Relaxed crystal structures

Na3FeO4 (I-42m), relaxed in r2SCAN+U:
{"group": "I-42m", "cell": {"a": 4.798, "c": 10.173}, "sites": [["Fe", "2a", 0, 0, 0], ["Na", "2b", 0, 0, 0.5], ["Na", "4d", 0, 0.5, 0.25], ["O", "8i", 0.194, 0.194, 0.1085]]}

Na3FeO4 (C2/m), relaxed in r2SCAN+U:
{"group": "C2/m", "cell": {"a": 10.678, "b": 2.99, "c": 5.552, "beta": 103.71}, "sites": [["Fe", "2a", 0, 0, 0], ["Na", "2d", 0, 0.5, 0.5], ["Na", "4i", 0.7609, 0, 0.258], ["O", "4i", 0.5987, 0, 0.9059], ["O", "4i", 0.1076, 0, 0.3086]]}

K3FeO4 (I-42m), relaxed in r2SCAN+U:
{"group": "I-42m", "cell": {"a": 5.374, "c": 11.076}, "sites": [["Fe", "2a", 0, 0, 0], ["K", "2b", 0, 0, 0.5], ["K", "4d", 0, 0.5, 0.25], ["O", "8i", 0.1733, 0.1733, 0.1]]}

Ba2FeO4 (I4/mmm), relaxed in r2SCAN+U:
{"group": "I4/mmm", "cell": {"a": 4.017, "c": 13.056}, "sites": [["Ba", "4e", 0, 0, 0.3578], ["Fe", "2a", 0, 0, 0], ["O", "4c", 0, 0.5, 0], ["O", "4e", 0, 0, 0.1466]]}

CaFeO3 (R-3c), relaxed in r2SCAN+U:
{"group": "R-3c", "cell": {"a": 5.366, "c": 12.899}, "sites": [["Ca", "6a", 0, 0, 0.25], ["Fe", "6b", 0, 0, 0], ["O", "18e", 0.4374, 0, 0.25]]}

K3FeO4 (Fmm2), relaxed in r2SCAN+U:
{"group": "Fmm2", "cell": {"a": 7.777, "b": 10.281, "c": 6.852}, "sites": [["K", "4a", 0, 0, 0], ["K", "8b", 0.25, 0.25, 0.167], ["Fe", "4a", 0, 0, 0.5053], ["O", "8c", 0, 0.1547, 0.3985], ["O", "8d", 0.1738, 0, 0.6548]]}

Rb3FeO4 (Fmm2), relaxed in r2SCAN+U:
{"group": "Fmm2", "cell": {"a": 8.107, "b": 10.795, "c": 7.172}, "sites": [["Rb", "4a", 0, 0, 0], ["Rb", "8b", 0.25, 0.25, 0.1719], ["Fe", "4a", 0, 0, 0.5049], ["O", "8c", 0, 0.1467, 0.4005], ["O", "8d", 0.1672, 0, 0.6468]]}
